Relaxed surfaces of BaCa2N2 (P-3m1)

Miller indices refer to the conventional cell with roughly a = 4.0 Å, c = 7.1 Å. A slab's termination, or an adsorbate's site, needn't be the most stable one. Unless it was free, the lattice is the bulk crystal's, which may come from another functional.

A (0001) slab (2 Ba, 4 Ca and 4 N atoms), relaxed in r2SCAN:
10
Lattice="4.0707 0 0 -2.0353 3.5253 0 0 0 27.8075" pbc="T T F"
Ca 0 2.35 7.795
N 2.035 1.175 8.544
Ba 0 0 10.416
N 0 2.35 12.327
Ca 2.035 1.175 12.937
Ca 0 2.35 14.87
N 2.035 1.175 15.48
Ba 0 0 17.392
N 0 2.35 19.263
Ca 2.035 1.175 20.013

A (01-11) slab (5 Ba, 10 Ca and 10 N atoms), relaxed in r2SCAN:
25
Lattice="4.0707 0 0 -2.0353 7.8102 0 0 0 30.3033" pbc="T T F"
Ca 2.035 4.297 8.03
Ba 0 0.163 8.718
N 0 5.254 8.74
N 2.035 2.055 9.233
Ca 0 3.209 10.019
Ca 0 6.105 10.962
N 2.035 7.24 11.743
Ba 2.035 1.492 12.04
N 0 3.89 12.273
Ca 2.035 4.925 12.962
Ca 2.035 7.679 14.197
N 2.035 0.909 14.965
Ba 0 3.182 15.152
N 2.035 5.456 15.338
Ca 0 6.496 16.106
Ca 2.035 1.44 17.341
N 0 2.475 18.03
Ba 2.035 4.873 18.263
N 0 6.935 18.56
Ca 0 0.26 19.341
Ca 0 3.156 20.284
N 2.035 4.31 21.07
N 0 1.111 21.563
Ba 0 6.202 21.585
Ca 2.035 2.068 22.274

A (01-12) slab (12 Ba, 24 Ca and 24 N atoms), relaxed in r2SCAN with the first 30 atoms held:
60
Lattice="8.1414 0 0 0 9.9138 0 0 0 30.6697" pbc="T T F"
N 2.035 7.189 12.328
N 6.106 7.189 12.328
Ca 0 8.457 12.717
Ca 4.071 8.457 12.717
Ba 0 5.014 12.857
Ba 4.071 5.014 12.857
Ca 0 1.572 12.996
Ca 4.071 1.572 12.996
N 2.035 2.84 13.385
N 6.106 2.84 13.385
N 0 9.696 14.806
N 4.071 9.696 14.806
Ca 2.035 1.05 15.195
Ca 6.106 1.05 15.195
Ba 2.035 7.522 15.335
Ba 6.106 7.522 15.335
Ca 2.035 4.079 15.474
Ca 6.106 4.079 15.474
N 0 5.347 15.863
N 4.071 5.347 15.863
N 2.035 2.29 17.284
N 6.106 2.29 17.284
Ca 0 3.557 17.674
Ca 4.071 3.557 17.674
Ba 0 0.115 17.813
Ba 4.071 0.115 17.813
Ca 0 6.586 17.952
Ca 4.071 6.586 17.952
N 2.035 7.854 18.342
N 6.106 7.854 18.342
Ba 0 8.988 7.94
Ca 0 5.739 8.161
Ca 4.071 6.476 8.225
N 1.794 7.278 8.553
N 6.348 7.278 8.553
N 4.071 4.722 10.011
N 0 4.408 10.092
Ba 2.054 2.496 10.258
Ba 6.087 2.496 10.258
Ca 1.997 5.842 10.41
Ca 6.145 5.842 10.41
Ca 2.131 8.932 10.443
Ca 6.01 8.932 10.443
N 0 0.213 10.721
N 4.071 0.287 11.009
N 4.071 4.842 19.661
N 0 4.917 19.949
Ca 2.131 6.111 20.226
Ca 6.01 6.111 20.226
Ca 1.997 9.201 20.26
Ca 6.145 9.201 20.26
Ba 2.054 2.633 20.412
Ba 6.087 2.633 20.412
N 0 0.722 20.578
N 4.071 0.407 20.659
N 1.794 7.765 22.117
N 6.348 7.765 22.117
Ca 4.071 8.567 22.445
Ca 0 9.304 22.509
Ba 0 6.055 22.73

A (01-13) slab (12 Ba, 24 Ca and 24 N atoms), relaxed in r2SCAN with the first 22 atoms held:
60
Lattice="8.1414 0 0 -2.0353 12.6658 0 0 0 27.4388" pbc="T T F"
Ba 0 5.887 11.78
Ba 4.071 5.887 11.78
Ca 0 2.539 12.59
Ca 4.071 2.539 12.59
N 2.035 3.858 12.724
N 6.106 3.858 12.724
N 0 10.86 12.775
N 4.071 10.86 12.775
Ca 2.035 12.179 12.909
Ca 6.106 12.179 12.909
Ba 2.035 8.831 13.719
Ba 6.106 8.831 13.719
Ca 2.035 5.482 14.53
Ca 6.106 5.482 14.53
N 0 1.138 14.715
N 4.071 1.138 14.715
N 0 6.802 14.663
N 4.071 6.802 14.663
Ca 2.035 2.457 14.849
Ca 6.106 2.457 14.849
Ba 0 11.775 15.659
Ba 4.071 11.775 15.659
Ba 6.117 12.496 8.164
Ca 6.138 9.348 8.572
Ca 2.055 10.117 8.617
N 4.341 10.741 8.911
N -0.222 10.775 8.92
Ca 6.158 6.085 9.031
Ca 2.07 6.354 8.962
N 4.076 4.926 9.446
N 0.101 4.985 9.417
Ba 5.923 2.924 9.849
Ba 1.98 3.11 9.752
N 2.054 8.273 10.279
N 6.131 7.932 10.516
Ca 0.104 12.396 10.644
N 0.015 0.886 10.701
Ca 4.036 12.309 10.674
Ca 4.122 9.239 10.834
Ca -0.014 9.274 10.842
N 4.145 0.931 10.938
N 6.032 4.065 16.501
Ca 0.014 8.388 16.597
Ca 4.02 8.423 16.604
N 2.02 4.11 16.737
Ca -0.104 5.266 16.794
Ca 4.105 5.353 16.764
N 2.01 9.73 16.923
N 6.088 9.388 17.16
Ba 4.254 2.072 17.59
Ba 0.055 1.886 17.686
N 1.934 0.011 18.022
N 6.101 0.07 17.993
Ca 1.983 11.576 18.407
N 0.222 6.887 18.519
N 3.801 6.921 18.528
Ca 6.072 11.308 18.477
Ca 6.086 7.545 18.822
Ca 2.003 8.314 18.867
Ba 2.025 5.165 19.275
